Relaxed structures: Fm-3m Ag(110) on Pnma YScO3(001)

4 cells of Ag(110) on 1 of YScO3(001), with [1-10] along [100]; the film is strained by −1.0% and −3.4% in the plane and +2.9% along its normal. The learned potential PET-MAD placed the film on the substrate, for up to three pairs of terminations. DFT then relaxed up to 6 Å on each side of the interface, with the rest of the substrate held and the rest of the film rigid, and the same atoms of each slab alone.

The interface (Ag32O42Sc14Y14), relaxed in r2SCAN+rVV10:
102
Lattice="5.7148 0 0 0 7.8883 0 0 0 43.2" pbc="T T F"
O 2.092 0.181 6.534
O 2.09 3.762 6.53
O 0.326 5.915 6.799
Y 3.076 1.974 7.27
Sc 0.224 3.983 7.315
Y 2.609 5.918 7.302
Sc 0.224 7.848 7.32
O 5.346 1.972 7.566
O 4.062 4.486 8.387
O 4.067 7.343 8.389
O 1.082 4.363 9.077
O 1.086 7.458 9.077
O 2.532 1.971 9.345
Y 5.357 5.912 9.855
Sc 2.9 3.961 10.022
Sc 2.902 7.87 10.022
Y 0.382 1.973 10.132
O 3.196 5.916 10.723
O 4.611 0.572 11.062
O 4.612 3.376 11.061
O 1.756 0.532 11.694
O 1.756 3.413 11.694
O 0.326 5.916 12.017
Y 3.221 1.972 12.617
Sc 0 0 12.72
Sc 0 3.944 12.72
Y 2.494 5.916 12.822
O 5.389 1.972 13.422
O 3.959 4.476 13.745
O 3.959 7.357 13.745
O 1.102 4.476 14.403
O 1.102 7.357 14.403
O 2.531 1.972 14.726
Y 5.351 5.916 15.325
Sc 2.857 0 15.428
Sc 2.857 3.944 15.428
Y 0.364 1.972 15.53
O 3.183 5.916 16.13
O 4.613 0.532 16.453
O 4.613 3.413 16.453
O 1.756 0.532 17.111
O 1.756 3.413 17.111
O 0.326 5.916 17.434
Y 3.221 1.972 18.034
Sc 0 0 18.136
Sc 0 3.944 18.136
Y 2.494 5.916 18.239
O 5.389 1.972 18.838
O 3.959 4.476 19.162
O 3.959 7.357 19.162
O 1.144 4.496 19.791
O 1.144 7.337 19.791
O 2.539 1.972 20.173
Y 5.335 5.917 20.728
Sc 2.846 0.017 20.842
Sc 2.846 3.928 20.842
Y 0.37 1.973 20.964
O 3.147 5.917 21.535
O 4.757 0.287 21.643
O 4.757 3.657 21.644
O 1.711 0.54 22.575
O 1.71 3.404 22.574
O 0.329 5.917 23.084
Sc 5.524 0.028 23.438
Sc 5.524 3.917 23.438
Y 2.54 5.919 23.573
Y 2.963 1.973 23.85
O 5.197 1.973 23.849
O 3.674 4.195 24.319
O 3.675 7.64 24.321
Ag 1.419 0.007 26.418
Ag 1.418 3.984 26.419
Ag 4.294 4.024 26.444
Ag 4.294 7.856 26.444
Ag 2.847 1.995 27.778
Ag 5.707 1.995 27.79
Ag 0.016 5.94 27.863
Ag 2.834 5.94 27.897
Ag 4.282 0.042 29.318
Ag 4.282 3.95 29.318
Ag 1.418 0.05 29.351
Ag 1.419 3.942 29.351
Ag 2.849 1.996 30.817
Ag 5.703 1.996 30.819
Ag 2.847 5.94 30.814
Ag 5.705 5.94 30.818
Ag 1.417 0.024 32.311
Ag 4.274 0.024 32.311
Ag 1.417 3.968 32.311
Ag 4.274 3.968 32.311
Ag 2.849 1.996 33.784
Ag 5.707 1.996 33.784
Ag 2.849 5.94 33.784
Ag 5.707 5.94 33.784
Ag 1.419 0.025 35.305
Ag 4.276 0.025 35.305
Ag 1.419 3.969 35.305
Ag 4.276 3.969 35.305
Ag 2.845 1.996 36.702
Ag 5.703 1.996 36.702
Ag 2.845 5.941 36.702
Ag 5.703 5.941 36.702

The strained slab of Fm-3m Ag(110) alone (Ag32), relaxed in r2SCAN+rVV10:
32
Lattice="5.7148 0 0 0 7.8883 0 0 0 24" pbc="T T F"
Ag 1.395 0.029 6.866
Ag 4.253 0.029 6.866
Ag 1.395 3.973 6.866
Ag 4.253 3.973 6.866
Ag 2.826 2 8.263
Ag 5.683 2 8.263
Ag 2.826 5.944 8.263
Ag 5.683 5.944 8.263
Ag 1.397 0.027 9.783
Ag 4.255 0.027 9.783
Ag 1.397 3.971 9.783
Ag 4.255 3.971 9.783
Ag 2.825 1.999 11.255
Ag 5.682 1.999 11.255
Ag 2.825 5.943 11.255
Ag 5.682 5.943 11.255
Ag 1.395 0.026 12.744
Ag 4.253 0.026 12.744
Ag 1.395 3.97 12.744
Ag 4.253 3.97 12.744
Ag 2.828 1.998 14.217
Ag 5.685 1.998 14.217
Ag 2.828 5.942 14.217
Ag 5.685 5.942 14.217
Ag 1.397 0.026 15.738
Ag 4.254 0.026 15.738
Ag 1.397 3.971 15.738
Ag 4.254 3.971 15.738
Ag 2.824 1.998 17.134
Ag 5.681 1.998 17.134
Ag 2.824 5.942 17.134
Ag 5.681 5.942 17.134
